Relaxed structures: R-3m CuCrO2(1-102) on I4/mcm Ba3TiS5(001)

4 cells of CuCrO2(1-102) on 1 of Ba3TiS5(001), with [31-4-1] along [100]; the film is strained by +0.4% and −0.1% in the plane and +0.1% along its normal. The learned potential PET-MAD placed the film on the substrate, for up to three pairs of terminations. DFT then relaxed up to 6 Å on each side of the interface, with the rest of the substrate held and the rest of the film rigid, and the same atoms of each slab alone.

The interface (18 Ba, 32 Cr, 32 Cu, 64 O, 30 S and 6 Ti atoms), relaxed in r2SCAN+rVV10:
182
Lattice="8.4275 0 0 0 8.4275 0 0 0 56" pbc="T T F"
S 3.976 4.101 7.271
Ba 3.47 6.873 7.547
Ba 1.348 3.05 7.659
S 2.66 0.915 9.411
S 1.265 5.568 9.452
S 7.304 2.8 9.598
S 5.559 7.115 9.662
Ti 0.041 4.239 10.838
Ti 4.16 8.4 10.845
Ba 4.325 4.189 10.862
Ba 8.389 0.002 11.151
S 5.363 1.309 12.204
S 1.359 3.022 12.205
S 7.19 5.414 12.274
S 2.994 7.146 12.285
S 0 0 14.339
Ba 2.854 1.36 14.339
Ba 7.067 2.854 14.339
S 4.214 4.214 14.339
Ba 1.36 5.574 14.339
Ba 5.574 7.067 14.339
S 5.47 1.257 16.447
S 1.257 2.957 16.447
S 7.171 5.47 16.447
S 2.957 7.171 16.447
Ba 0 0 17.806
Ti 4.214 0 17.806
Ti 0 4.214 17.806
Ba 4.214 4.214 17.806
S 2.957 1.257 19.165
S 7.171 2.957 19.165
S 1.257 5.47 19.165
S 5.47 7.171 19.165
S 0 0 21.273
Ba 5.574 1.36 21.273
Ba 1.36 2.854 21.273
S 4.214 4.214 21.273
Ba 7.067 5.574 21.273
Ba 2.854 7.067 21.273
S 2.969 1.248 23.347
S 7.218 2.983 23.335
S 1.321 5.423 23.385
S 5.353 7.129 23.413
Ba 8.389 8.406 24.491
Ba 4.296 4.175 24.56
Ti 4.139 0.002 24.819
Ti 0.045 4.189 24.776
S 5.521 1.341 25.957
S 7.245 5.576 25.991
S 1.364 2.922 26.149
S 2.656 7.45 26.251
Ba 1.128 5.287 28.084
Ba 3.413 1.525 28.159
S 4.014 4.482 28.766
O 5.658 0.078 30.628
O 1.408 4.303 30.632
O 7.822 6.365 30.595
O 3.568 2.088 30.719
Cr 3.37 4.056 30.975
Cu 6.555 5.127 31.132
Cr 5.418 1.901 31.222
Cu 0.221 3.043 31.233
Cu 4.425 7.253 31.173
Cr 7.475 8.186 31.177
Cr 1.177 6.093 31.293
Cu 2.33 0.906 31.351
O 7.39 1.736 31.6
O 5.292 3.859 31.621
O 3.154 5.984 31.614
O 1.028 8.065 31.627
O 3.027 3.733 33.023
O 5.142 1.601 33.084
O 0.906 5.825 33.142
O 7.242 7.931 33.061
Cr 7.06 1.43 33.546
Cu 1.785 2.489 33.547
Cr 4.92 3.531 33.529
Cr 2.845 5.617 33.538
Cu 5.981 6.672 33.522
Cu 3.884 0.345 33.55
Cu 8.078 4.56 33.559
Cr 0.733 7.755 33.568
O 0.536 1.232 34.057
O 6.836 3.319 34.056
O 4.743 5.431 34.053
O 2.634 7.537 34.061
O 6.697 1.066 35.462
O 4.586 3.176 35.468
O 2.484 5.28 35.47
O 0.371 7.393 35.475
Cr 0.178 0.876 35.975
Cu 3.341 1.926 35.974
Cr 6.498 2.983 35.975
Cu 1.234 4.033 35.974
Cr 4.392 5.09 35.975
Cu 7.554 6.139 35.974
Cr 2.285 7.197 35.975
Cu 5.447 8.246 35.974
O 2.095 0.646 36.479
O 8.415 2.753 36.479
O 6.308 4.859 36.479
O 4.202 6.966 36.479
O 8.236 0.545 37.906
O 6.129 2.651 37.906
O 4.022 4.758 37.906
O 1.915 6.865 37.906
Cr 1.724 0.315 38.411
Cu 4.886 1.365 38.409
Cr 8.044 2.422 38.411
Cu 2.78 3.472 38.409
Cr 5.937 4.529 38.411
Cu 0.673 5.579 38.409
Cr 3.831 6.636 38.411
Cu 6.993 7.685 38.409
O 3.64 0.085 38.914
O 1.534 2.192 38.914
O 7.854 4.298 38.914
O 5.747 6.405 38.914
O 7.675 2.09 40.341
O 5.568 4.197 40.341
O 3.461 6.304 40.341
O 1.354 8.411 40.341
Cu 6.432 0.804 40.844
Cr 1.163 1.861 40.846
Cu 4.325 2.911 40.844
Cr 7.483 3.968 40.846
Cu 2.219 5.018 40.844
Cr 5.377 6.075 40.846
Cu 0.112 7.124 40.844
Cr 3.27 8.182 40.846
O 3.079 1.631 41.349
O 0.973 3.737 41.349
O 7.293 5.844 41.349
O 5.186 7.951 41.349
O 0.793 1.529 42.776
O 7.114 3.636 42.776
O 5.007 5.743 42.776
O 2.9 7.85 42.776
Cu 7.978 0.243 43.279
Cr 2.709 1.3 43.281
Cu 5.871 2.35 43.279
Cr 0.602 3.407 43.281
Cu 3.764 4.457 43.279
Cr 6.922 5.514 43.281
Cu 1.657 6.563 43.279
Cr 4.816 7.621 43.281
O 4.625 1.069 43.785
O 2.518 3.176 43.785
O 0.412 5.283 43.785
O 6.732 7.39 43.785
O 2.388 0.961 45.21
O 0.281 3.068 45.21
O 6.601 5.175 45.21
O 4.495 7.282 45.21
Cr 4.277 0.742 45.737
Cu 7.457 1.81 45.68
Cr 2.17 2.849 45.737
Cu 5.35 3.917 45.68
Cr 0.063 4.955 45.737
Cu 3.243 6.023 45.68
Cr 6.383 7.062 45.737
Cu 1.137 8.13 45.68
O 6.2 0.556 46.171
O 4.093 2.663 46.171
O 1.987 4.77 46.171
O 8.307 6.877 46.171
O 4.006 0.472 47.717
O 1.899 2.579 47.717
O 8.22 4.686 47.717
O 6.113 6.793 47.717
Cr 6.025 0.378 48.088
Cu 0.61 1.286 48.104
Cr 3.918 2.485 48.088
Cu 6.931 3.393 48.104
Cr 1.812 4.592 48.088
Cu 4.824 5.5 48.104
Cr 8.132 6.699 48.088
Cu 2.717 7.606 48.104
O 7.789 0.036 48.675
O 5.682 2.142 48.675
O 3.575 4.249 48.675
O 1.468 6.356 48.675

The strained slab of R-3m CuCrO2(1-102) alone (32 Cr, 32 Cu and 64 O atoms), relaxed in r2SCAN+rVV10:
128
Lattice="8.4275 0 0 0 8.4275 0 0 0 32" pbc="T T F"
O 5.646 0.001 7.063
O 3.539 2.108 7.063
O 1.432 4.215 7.063
O 7.753 6.322 7.063
Cu 2.309 0.879 7.6
Cr 5.364 1.827 7.567
Cu 0.202 2.986 7.6
Cr 3.257 3.934 7.567
Cu 6.523 5.093 7.6
Cr 1.151 6.041 7.567
Cu 4.416 7.2 7.6
Cr 7.471 8.148 7.567
O 7.351 1.708 7.959
O 5.244 3.815 7.959
O 3.137 5.922 7.959
O 1.031 8.029 7.959
O 5.137 1.6 9.453
O 3.03 3.707 9.453
O 0.923 5.814 9.453
O 7.244 7.92 9.453
Cu 3.879 0.341 9.91
Cr 7.057 1.414 9.912
Cu 1.772 2.448 9.91
Cr 4.95 3.52 9.912
Cu 8.092 4.555 9.91
Cr 2.844 5.627 9.912
Cu 5.986 6.662 9.909
Cr 0.737 7.734 9.912
O 0.531 1.206 10.427
O 6.851 3.313 10.427
O 4.745 5.42 10.427
O 2.638 7.527 10.427
O 6.711 1.069 11.839
O 4.604 3.176 11.839
O 2.498 5.283 11.839
O 0.391 7.39 11.839
Cr 0.194 0.877 12.353
Cu 3.357 1.926 12.352
Cr 6.515 2.984 12.353
Cu 1.25 4.033 12.352
Cr 4.408 5.09 12.353
Cu 7.571 6.14 12.352
Cr 2.301 7.197 12.353
Cu 5.464 8.247 12.352
O 2.111 0.646 12.857
O 0.004 2.753 12.857
O 6.325 4.86 12.857
O 4.218 6.967 12.857
O 8.252 0.545 14.284
O 6.145 2.652 14.284
O 4.038 4.759 14.284
O 1.931 6.866 14.284
Cr 1.74 0.316 14.789
Cu 4.903 1.365 14.787
Cr 8.061 2.422 14.789
Cu 2.796 3.472 14.787
Cr 5.954 4.529 14.789
Cu 0.689 5.579 14.787
Cr 3.847 6.636 14.789
Cu 7.01 7.686 14.787
O 3.657 0.085 15.292
O 1.55 2.192 15.292
O 7.871 4.299 15.292
O 5.764 6.406 15.292
O 7.691 2.091 16.719
O 5.584 4.198 16.719
O 3.477 6.305 16.719
O 1.37 8.412 16.719
Cu 6.449 0.804 17.222
Cr 1.179 1.861 17.224
Cu 4.342 2.911 17.222
Cr 7.5 3.968 17.224
Cu 2.235 5.018 17.222
Cr 5.393 6.075 17.224
Cu 0.128 7.125 17.222
Cr 3.286 8.182 17.224
O 3.096 1.631 17.728
O 0.989 3.738 17.728
O 7.31 5.845 17.728
O 5.203 7.952 17.728
O 0.809 1.53 19.155
O 7.13 3.637 19.155
O 5.023 5.744 19.155
O 2.916 7.851 19.155
Cu 7.994 0.243 19.658
Cr 2.725 1.3 19.659
Cu 5.888 2.35 19.658
Cr 0.618 3.407 19.659
Cu 3.781 4.457 19.658
Cr 6.939 5.514 19.659
Cu 1.674 6.564 19.658
Cr 4.832 7.621 19.659
O 4.642 1.07 20.163
O 2.535 3.177 20.163
O 0.428 5.284 20.163
O 6.749 7.391 20.163
O 2.404 0.962 21.588
O 0.297 3.069 21.588
O 6.618 5.176 21.588
O 4.511 7.282 21.588
Cr 4.293 0.742 22.116
Cu 7.473 1.81 22.059
Cr 2.186 2.849 22.116
Cu 5.367 3.917 22.059
Cr 0.079 4.956 22.116
Cu 3.26 6.024 22.059
Cr 6.4 7.063 22.116
Cu 1.153 8.131 22.059
O 6.217 0.557 22.549
O 4.11 2.664 22.549
O 2.003 4.77 22.549
O 8.324 6.877 22.549
O 4.022 0.473 24.095
O 1.915 2.579 24.095
O 8.236 4.686 24.095
O 6.129 6.793 24.095
Cr 6.042 0.379 24.467
Cu 0.626 1.286 24.482
Cr 3.935 2.485 24.467
Cu 6.947 3.393 24.482
Cr 1.828 4.592 24.467
Cu 4.84 5.5 24.482
Cr 8.149 6.699 24.467
Cu 2.733 7.607 24.482
O 7.805 0.036 25.053
O 5.699 2.143 25.053
O 3.592 4.25 25.053
O 1.485 6.357 25.053
